Relaxed structures: Ba4SrB3N6

In Ba4SrB3N6, one Ba atom in 8 was replaced by K, Ca or Cs. All runs used one cell of 28 atoms, in which the atoms and the lattice relaxed.

Ba4SrB3N6 (Im-3m), relaxed in r2SCAN (VASP):
{"group": "Im-3m", "cell": {"a": 8.004}, "sites": [["B", "6b", 0, 0, 0.5], ["Ba", "8c", 0.25, 0.25, 0.25], ["N", "12e", 0, 0, 0.3307], ["Sr", "2a", 0, 0, 0]]}

Ba4SrB3N6 (Im-3m), relaxed in OFR2 (VASP):
{"group": "Im-3m", "cell": {"a": 7.941}, "sites": [["B", "6b", 0, 0, 0.5], ["Ba", "8c", 0.25, 0.25, 0.25], ["N", "12e", 0, 0, 0.3277], ["Sr", "2a", 0, 0, 0]]}

K substituting for Ba in Ba4SrB3N6 (Im-3m), 1 in 8, relaxed in r2SCAN (VASP):
{"group": "R-3m", "cell": {"a": 11.326, "c": 13.785}, "sites": [["B", "18h", 0.003, 0.5015, 0.2502], ["Ba", "3b", 0, 0, 0.5], ["Ba", "9d", 0, 0.5, 0.5], ["Ba", "9e", 0, 0.5, 0], ["K", "3a", 0, 0, 0], ["N", "18h", 0.1071, 0.5535, 0.8086], ["N", "18h", 0.1095, 0.219, 0.6419], ["Sr", "6c", 0, 0, 0.2434]]}

K substituting for Ba in Ba4SrB3N6 (Im-3m), 1 in 8, relaxed in PBEsol (VASP):
{"group": "R-3m", "cell": {"a": 11.219, "c": 13.697}, "sites": [["B", "18h", 0.0035, 0.5017, 0.2497], ["Ba", "3b", 0, 0, 0.5], ["Ba", "9d", 0, 0.5, 0.5], ["Ba", "9e", 0, 0.5, 0], ["K", "3a", 0, 0, 0], ["N", "18h", 0.1077, 0.5538, 0.81], ["N", "18h", 0.1088, 0.2176, 0.6425], ["Sr", "6c", 0, 0, 0.2442]]}

K substituting for Ba in Ba4SrB3N6 (Im-3m), 1 in 8, relaxed in OFR2 (VASP):
{"group": "R-3m", "cell": {"a": 11.239, "c": 13.695}, "sites": [["B", "18h", 0.0032, 0.5016, 0.25], ["Ba", "3b", 0, 0, 0.5], ["Ba", "9d", 0, 0.5, 0.5], ["Ba", "9e", 0, 0.5, 0], ["K", "3a", 0, 0, 0], ["N", "18h", 0.1085, 0.217, 0.6428], ["N", "18h", 0.1086, 0.5543, 0.8098], ["Sr", "6c", 0, 0, 0.2439]]}

Ca substituting for Ba in Ba4SrB3N6 (Im-3m), 1 in 8, relaxed in r2SCAN (VASP):
{"group": "R-3m", "cell": {"a": 11.309, "c": 13.522}, "sites": [["B", "18h", 0.0052, 0.5026, 0.7441], ["Ba", "3b", 0, 0, 0.5], ["Ba", "9d", 0, 0.5, 0.5], ["Ba", "9e", 0, 0.5, 0], ["Ca", "3a", 0, 0, 0], ["N", "18h", 0.1038, 0.2075, 0.1264], ["N", "18h", 0.1101, 0.2202, 0.6408], ["Sr", "6c", 0, 0, 0.245]]}

Ca substituting for Ba in Ba4SrB3N6 (Im-3m), 1 in 8, relaxed in PBEsol (VASP):
{"group": "R-3m", "cell": {"a": 11.213, "c": 13.385}, "sites": [["B", "18h", 0.0048, 0.5024, 0.7444], ["Ba", "3b", 0, 0, 0.5], ["Ba", "9d", 0, 0.5, 0.5], ["Ba", "9e", 0, 0.5, 0], ["Ca", "3a", 0, 0, 0], ["N", "18h", 0.1033, 0.2066, 0.1275], ["N", "18h", 0.1092, 0.2184, 0.6415], ["Sr", "6c", 0, 0, 0.2453]]}

Ca substituting for Ba in Ba4SrB3N6 (Im-3m), 1 in 8, relaxed in OFR2 (VASP):
{"group": "R-3m", "cell": {"a": 11.23, "c": 13.403}, "sites": [["B", "18h", 0.0048, 0.5024, 0.7444], ["Ba", "3b", 0, 0, 0.5], ["Ba", "9d", 0, 0.5, 0.5], ["Ba", "9e", 0, 0.5, 0], ["Ca", "3a", 0, 0, 0], ["N", "18h", 0.1029, 0.2059, 0.1275], ["N", "18h", 0.109, 0.218, 0.6418], ["Sr", "6c", 0, 0, 0.2456]]}

Cs substituting for Ba in Ba4SrB3N6 (Im-3m), 1 in 8, relaxed in r2SCAN (VASP):
{"group": "R-3m", "cell": {"a": 11.29, "c": 14.146}, "sites": [["B", "18h", 0.0063, 0.5031, 0.7464], ["Ba", "3a", 0, 0, 0], ["Ba", "9d", 0, 0.5, 0.5], ["Ba", "9e", 0, 0.5, 0], ["Cs", "3b", 0, 0, 0.5], ["N", "18h", 0.0988, 0.5494, 0.3155], ["N", "18h", 0.1101, 0.2202, 0.1412], ["Sr", "6c", 0, 0, 0.2518]]}

Cs substituting for Ba in Ba4SrB3N6 (Im-3m), 1 in 8, relaxed in PBEsol (VASP):
{"group": "R-3m", "cell": {"a": 11.176, "c": 14.034}, "sites": [["B", "18h", 0.0063, 0.5031, 0.7464], ["Ba", "3a", 0, 0, 0], ["Ba", "9d", 0, 0.5, 0.5], ["Ba", "9e", 0, 0.5, 0], ["Cs", "3b", 0, 0, 0.5], ["N", "18h", 0.1003, 0.5502, 0.3163], ["N", "18h", 0.1095, 0.219, 0.142], ["Sr", "6c", 0, 0, 0.252]]}

Cs substituting for Ba in Ba4SrB3N6 (Im-3m), 1 in 8, relaxed in OFR2 (VASP):
{"group": "R-3m", "cell": {"a": 11.191, "c": 14.052}, "sites": [["B", "18h", 0.006, 0.503, 0.7463], ["Ba", "3a", 0, 0, 0], ["Ba", "9d", 0, 0.5, 0.5], ["Ba", "9e", 0, 0.5, 0], ["Cs", "3b", 0, 0, 0.5], ["N", "18h", 0.1011, 0.5506, 0.3166], ["N", "18h", 0.1093, 0.2186, 0.1421], ["Sr", "6c", 0, 0, 0.2518]]}
